Relaxed crystal structures

Ho2NiGe6 (Amm2), relaxed in r2SCAN:
{"group": "Amm2", "cell": {"a": 4.023, "b": 3.956, "c": 21.279}, "sites": [["Ho", "2a", 0, 0, 0], ["Ho", "2a", 0, 0, 0.3345], ["Ni", "2b", 0.5, 0, 0.5572], ["Ge", "2a", 0, 0, 0.6135], ["Ge", "2a", 0, 0, 0.7295], ["Ge", "2b", 0.5, 0, 0.1141], ["Ge", "2b", 0.5, 0, 0.2307], ["Ge", "2b", 0.5, 0, 0.4501], ["Ge", "2b", 0.5, 0, 0.8767]]}

Ho2PdGe6 (Amm2), relaxed in r2SCAN:
{"group": "Amm2", "cell": {"a": 4.061, "b": 4, "c": 21.823}, "sites": [["Ho", "2a", 0, 0, 0], ["Ho", "2a", 0, 0, 0.3368], ["Pd", "2b", 0.5, 0, 0.5572], ["Ge", "2a", 0, 0, 0.6225], ["Ge", "2a", 0, 0, 0.7355], ["Ge", "2b", 0.5, 0, 0.1235], ["Ge", "2b", 0.5, 0, 0.237], ["Ge", "2b", 0.5, 0, 0.4472], ["Ge", "2b", 0.5, 0, 0.8769]]}

Ho2NiGe6 (Cmce), no spin, relaxed in r2SCAN:
{"group": "Cmce", "cell": {"a": 8.005, "b": 7.893, "c": 21.207}, "sites": [["Ho", "16g", 0.2492, 0.1249, 0.0817], ["Ni", "8f", 0, 0.1248, 0.8577], ["Ge", "8f", 0, 0.1048, 0.3084], ["Ge", "8f", 0, 0.1219, 0.5405], ["Ge", "8f", 0, 0.128, 0.9669], ["Ge", "8f", 0, 0.1463, 0.1914], ["Ge", "16g", 0.2305, 0.1245, 0.6917]]}

LiSr2Ge6 (Amm2), relaxed in r2SCAN:
{"group": "Amm2", "cell": {"a": 4.198, "b": 4.063, "c": 23.694}, "sites": [["Sr", "2a", 0, 0, 0], ["Sr", "2a", 0, 0, 0.3274], ["Li", "2b", 0.5, 0, 0.5545], ["Ge", "2a", 0, 0, 0.6155], ["Ge", "2a", 0, 0, 0.7191], ["Ge", "2b", 0.5, 0, 0.1164], ["Ge", "2b", 0.5, 0, 0.2203], ["Ge", "2b", 0.5, 0, 0.4461], ["Ge", "2b", 0.5, 0, 0.8854]]}

PdAlGe (Amm2), relaxed in r2SCAN:
{"group": "Amm2", "cell": {"a": 3.579, "b": 4.351, "c": 18.863}, "sites": [["Ge", "2a", 0, 0, -0.0271], ["Ge", "2b", 0.5, 0, 0.5], ["Pd", "2b", 0.5, 0, 0.0794], ["Al", "2a", 0, 0, 0.1783], ["Ge", "2b", 0.5, 0, 0.6552], ["Pd", "2b", 0.5, 0, 0.2944], ["Pd", "2a", 0, 0, 0.7517], ["Al", "2a", 0, 0, 0.3872], ["Al", "2b", 0.5, 0, 0.8597]]}

PdAlGe (F-43m), relaxed in r2SCAN:
{"group": "F-43m", "cell": {"a": 5.912}, "sites": [["Pd", "4a", 0, 0, 0], ["Al", "4c", 0.25, 0.25, 0.25], ["Ge", "4d", 0.75, 0.75, 0.75]]}

Li3MgGe5 (Amm2), relaxed in r2SCAN:
{"group": "Amm2", "cell": {"a": 2.906, "b": 4.548, "c": 22.857}, "sites": [["Li", "2a", 0, 0, 0.2], ["Li", "2a", 0, 0, 0.4054], ["Mg", "2a", 0, 0, 0.6202], ["Li", "2a", 0, 0, 0.8365], ["Ge", "2b", 0.5, 0, 0.0906], ["Ge", "2b", 0.5, 0, 0.3007], ["Ge", "2b", 0.5, 0, 0.5087], ["Ge", "2b", 0.5, 0, 0.7324], ["Ge", "2b", 0.5, 0, 0.9428]]}

Li5Ge4 (Amm2), relaxed in PBEsol:
{"group": "Amm2", "cell": {"a": 4.025, "b": 4.057, "c": 17.229}, "sites": [["Ge", "2a", 0, 0, -0.0014], ["Ge", "2b", 0.5, 0, 0.5], ["Li", "2b", 0.5, 0, 0.1144], ["Li", "2a", 0, 0, 0.6128], ["Ge", "2a", 0, 0, 0.23], ["Ge", "2b", 0.5, 0, 0.7252], ["Li", "2b", 0.5, 0, 0.3287], ["Li", "2a", 0, 0, 0.8292], ["Li", "2a", 0, 0, 0.4141]]}

LiCa2Ge6 (Amm2), relaxed in r2SCAN:
{"group": "Amm2", "cell": {"a": 4.112, "b": 3.96, "c": 22.769}, "sites": [["Ca", "2a", 0, 0, 0], ["Ca", "2a", 0, 0, 0.3348], ["Li", "2b", 0.5, 0, 0.557], ["Ge", "2a", 0, 0, 0.6201], ["Ge", "2a", 0, 0, 0.7285], ["Ge", "2b", 0.5, 0, 0.1217], ["Ge", "2b", 0.5, 0, 0.2299], ["Ge", "2b", 0.5, 0, 0.4493], ["Ge", "2b", 0.5, 0, 0.8843]]}

Li3CaMgGe4 (Amm2), relaxed in r2SCAN:
{"group": "Amm2", "cell": {"a": 3.968, "b": 3.972, "c": 22.39}, "sites": [["Ge", "2a", 0, 0, 0.0007], ["Ge", "2b", 0.5, 0, 0.5], ["Ca", "2b", 0.5, 0, 0.1063], ["Ge", "2a", 0, 0, 0.2123], ["Ge", "2b", 0.5, 0, 0.7123], ["Li", "2b", 0.5, 0, 0.2959], ["Mg", "2a", 0, 0, 0.8052], ["Li", "2a", 0, 0, 0.4152], ["Li", "2b", 0.5, 0, 0.9167]]}

Li4CaGe4 (Cmmm), no spin, relaxed in r2SCAN:
{"group": "Cmmm", "cell": {"a": 3.949, "b": 22.203, "c": 3.932}, "sites": [["Li", "4i", 0, 0.1898, 0], ["Li", "4j", 0, 0.3081, 0.5], ["Ca", "2a", 0, 0, 0], ["Ge", "4i", 0, 0.393, 0], ["Ge", "4j", 0, 0.1075, 0.5]]}

Li5Ge3Sb (Amm2), relaxed in PBEsol:
{"group": "Amm2", "cell": {"a": 4.237, "b": 4.225, "c": 17.219}, "sites": [["Ge", "2a", 0, 0, 0], ["Ge", "2b", 0.5, 0, 0.5012], ["Li", "2b", 0.5, 0, 0.1111], ["Li", "2a", 0, 0, 0.6087], ["Sb", "2a", 0, 0, 0.2318], ["Ge", "2b", 0.5, 0, 0.7284], ["Li", "2b", 0.5, 0, 0.3364], ["Li", "2a", 0, 0, 0.8365], ["Li", "2a", 0, 0, 0.4214]]}

Li5Ge3Sb (Amm2), relaxed in r2SCAN:
{"group": "Amm2", "cell": {"a": 4.268, "b": 4.252, "c": 17.349}, "sites": [["Ge", "2a", 0, 0, -0.001], ["Ge", "2b", 0.5, 0, 0.5], ["Li", "2b", 0.5, 0, 0.1109], ["Li", "2a", 0, 0, 0.6084], ["Sb", "2a", 0, 0, 0.233], ["Ge", "2b", 0.5, 0, 0.7296], ["Li", "2b", 0.5, 0, 0.336], ["Li", "2a", 0, 0, 0.8361], ["Li", "2a", 0, 0, 0.422]]}

LiLa2Ge6 (Amm2), relaxed in r2SCAN:
{"group": "Amm2", "cell": {"a": 4.234, "b": 4.087, "c": 22.44}, "sites": [["La", "2a", 0, 0, 0], ["La", "2a", 0, 0, 0.3281], ["Li", "2b", 0.5, 0, 0.5543], ["Ge", "2a", 0, 0, 0.6131], ["Ge", "2a", 0, 0, 0.7219], ["Ge", "2b", 0.5, 0, 0.1141], ["Ge", "2b", 0.5, 0, 0.2234], ["Ge", "2b", 0.5, 0, 0.4456], ["Ge", "2b", 0.5, 0, 0.8794]]}
